Relaxed structures from a DFT study of gaseous Hmmp; name: 1-methoxy-2-methyl-2-propanol

They can include metastable forms and fragments. An ion may have rearranged or come apart. Learned potentials proposed many of the starting structures.

The neutral form of the molecule with SMILES COCC(C)(C)O (5 C, 12 H and 2 O atoms, singlet), relaxed in ωB97X-D3(BJ):
19
pbc="F F F"
C 2.677 -0.802 -0.041
O 1.32 -0.72 -0.415
C 0.593 0.225 0.348
C -0.823 0.321 -0.227
C -1.587 1.444 0.465
C -1.559 -1.016 -0.091
O -0.727 0.688 -1.606
H 2.786 -1.119 1.013
H 3.19 0.171 -0.169
H 3.158 -1.549 -0.689
H 1.08 1.217 0.285
H 0.561 -0.081 1.413
H -1.698 1.242 1.541
H -1.064 2.404 0.333
H -2.59 1.536 0.022
H -1.679 -1.296 0.968
H -1.003 -1.818 -0.598
H -2.557 -0.935 -0.549
H -0.079 0.089 -2.003

The cation of the molecule with SMILES COCC(C)(C)O (5 C, 12 H and 2 O atoms, charge +1, doublet), relaxed in ωB97X-D3(BJ):
19
pbc="F F F"
C 2.525 -0.591 -0.465
O 1.375 -0.144 -1.218
C 0.604 0.785 -0.712
C -0.78 -0.075 0.407
C -1.612 1.115 0.81
C -1.364 -1.084 -0.541
O -0.054 -0.657 1.378
H 3.002 0.263 0.037
H 3.207 -1.045 -1.193
H 2.19 -1.342 0.267
H 1.041 1.451 0.047
H -0.077 1.225 -1.452
H -2.447 0.743 1.428
H -2.043 1.62 -0.065
H -1.04 1.844 1.405
H -0.625 -1.847 -0.819
H -1.767 -0.605 -1.444
H -2.194 -1.584 -0.014
H 0.058 -0.072 2.145

The neutral form of the molecule with SMILES COC[C](C)C (5 C, 11 H and 1 O atoms, doublet), relaxed in ωB97X-D3(BJ):
17
pbc="F F F"
C -0.388 -1.944 -1.178
O -1.279 -1.318 -0.281
C -1.132 0.093 -0.262
C 0.173 0.567 0.312
C 0.713 1.895 -0.112
C 0.666 -0.051 1.581
H -0.585 -3.025 -1.138
H -0.546 -1.588 -2.215
H 0.668 -1.758 -0.906
H -1.267 0.506 -1.282
H -1.983 0.459 0.349
H 0.473 2.119 -1.165
H 0.296 2.724 0.498
H 1.808 1.941 0.01
H 0.343 -1.099 1.671
H 1.766 -0.009 1.649
H 0.274 0.489 2.469

The cation of the molecule with SMILES COC[C](C)C (5 C, 11 H and 1 O atoms, charge +1, singlet), relaxed in ωB97X-D3(BJ):
17
pbc="F F F"
C 2.239 0.715 -1.38
O 0.95 0.153 -1.099
C 0.54 0.325 0.204
C -0.782 -0.256 0.462
C -1.36 -0.152 1.805
C -1.485 -0.92 -0.623
H 3.016 0.238 -0.759
H 2.44 0.513 -2.439
H 2.235 1.804 -1.206
H 1.224 -0.132 0.962
H 0.47 1.394 0.524
H -2.341 0.352 1.715
H -0.724 0.367 2.533
H -1.606 -1.172 2.156
H -2.467 -1.326 -0.353
H -0.806 -1.694 -1.034
H -1.541 -0.206 -1.469

The anion of the molecule with SMILES COC[C](C)C (5 C, 11 H and 1 O atoms, charge -1, singlet), relaxed in ωB97X-D3(BJ):
17
pbc="F F F"
C 0.065 -1.887 -2.22
O -0.438 -0.66 -2.47
C -1.337 0.175 0.359
C -0.215 0.715 0.855
C 1.02 0.835 -0.006
C -0.097 1.221 2.275
H -0.343 -2.72 -2.873
H 1.19 -1.983 -2.345
H -0.114 -2.269 -1.163
H -1.347 -0.177 -0.693
H -2.232 0.082 0.991
H 0.796 0.455 -1.023
H 1.357 1.887 -0.064
H 1.856 0.254 0.429
H -1.038 1.096 2.835
H 0.702 0.684 2.819
H 0.176 2.292 2.292

The neutral form of the molecule with SMILES CO[CH]C(C)(C)O (5 C, 11 H and 2 O atoms, doublet), relaxed in ωB97X-D3(BJ):
18
pbc="F F F"
C 2.769 0.417 0.483
O 1.418 0.688 0.147
C 0.578 -0.384 0.219
C -0.873 -0.048 0.02
C -1.712 -1.319 0.095
C -1.098 0.691 -1.303
O -1.33 0.781 1.115
H 2.847 0.027 1.513
H 3.32 1.364 0.41
H 3.205 -0.317 -0.216
H 0.868 -1.183 0.917
H -1.443 -2.012 -0.716
H -2.779 -1.065 0.008
H -1.557 -1.824 1.061
H -0.804 0.062 -2.157
H -2.161 0.957 -1.401
H -0.499 1.614 -1.339
H -0.749 1.551 1.144

The cation of the molecule with SMILES CO[CH]C(C)(C)O (5 C, 11 H and 2 O atoms, charge +1, singlet), relaxed in ωB97X-D3(BJ):
18
pbc="F F F"
C 2.432 -0.628 -1.382
O 1.068 -0.246 -0.975
C 0.784 0.025 0.21
C -0.617 0.343 0.614
C -1.312 -1.031 0.775
C -1.326 1.234 -0.411
O -0.425 0.983 1.861
H 2.725 0.096 -2.151
H 2.346 -1.637 -1.804
H 3.096 -0.598 -0.508
H 1.568 -0.003 0.988
H -1.415 -1.546 -0.192
H -2.321 -0.844 1.176
H -0.776 -1.675 1.488
H -1.385 0.746 -1.394
H -2.352 1.421 -0.06
H -0.809 2.199 -0.508
H -1.281 1.162 2.272

The anion of the molecule with SMILES CO[CH]C(C)(C)O (5 C, 11 H and 2 O atoms, charge -1, singlet), relaxed in ωB97X-D3(BJ):
18
pbc="F F F"
C 2.29 0.09 1.318
O 0.913 0.281 1.417
C 0.131 -0.753 0.686
C -0.776 0.015 -0.251
C -1.87 -0.897 -0.801
C -0.001 0.671 -1.405
O -1.498 1.118 0.428
H 2.605 -0.881 1.752
H 2.798 0.908 1.87
H 2.642 0.099 0.265
H -0.53 -1.181 1.474
H -1.431 -1.685 -1.433
H -2.594 -0.313 -1.398
H -2.414 -1.376 0.029
H 0.482 -0.098 -2.028
H -0.673 1.286 -2.031
H 0.785 1.326 -0.995
H -0.86 1.389 1.103

The neutral form of the molecule with SMILES COC[C](C)O (4 C, 9 H and 2 O atoms, doublet), relaxed in ωB97X-D3(BJ):
15
pbc="F F F"
C 1.674 -0.691 1.256
O 1.636 -0.35 -0.119
C 0.605 0.581 -0.428
C -0.742 -0.077 -0.413
C -2.009 0.704 -0.461
O -0.794 -1.293 -1.046
H 1.911 0.195 1.875
H 2.467 -1.441 1.385
H 0.712 -1.112 1.599
H 0.621 1.444 0.264
H 0.856 0.958 -1.441
H -2.225 1.082 -1.481
H -2.863 0.076 -0.16
H -1.957 1.571 0.215
H 0.109 -1.648 -1.044

The cation of the molecule with SMILES COC[C](C)O (4 C, 9 H and 2 O atoms, charge +1, singlet), relaxed in ωB97X-D3(BJ):
15
pbc="F F F"
C 2.194 -0.654 1.088
O 1.008 -0.782 0.284
C 0.199 0.349 0.214
C -1.005 -0.059 -0.571
C -2.089 0.856 -0.958
O -1.051 -1.27 -0.932
H 2.844 0.135 0.679
H 2.707 -1.622 1.038
H 1.922 -0.427 2.131
H -0.152 0.709 1.205
H 0.675 1.212 -0.295
H -1.851 1.216 -1.978
H -3.049 0.323 -1.011
H -2.14 1.727 -0.291
H -0.213 -1.714 -0.603

The anion of the molecule with SMILES COC[C](C)O (4 C, 9 H and 2 O atoms, charge -1, singlet), relaxed in ωB97X-D3(BJ):
15
pbc="F F F"
C 1.216 -0.297 1.913
O 1.653 -0.31 0.581
C 0.704 0.335 -0.319
C -0.632 -0.323 -0.459
C -1.604 0.643 -1.111
O -0.471 -1.433 -1.438
H 1.21 0.737 2.331
H 1.92 -0.906 2.508
H 0.19 -0.701 1.997
H 0.57 1.382 0.036
H 1.271 0.363 -1.282
H -1.278 0.988 -2.133
H -2.603 0.19 -1.246
H -1.74 1.548 -0.49
H -0.406 -2.215 -0.889
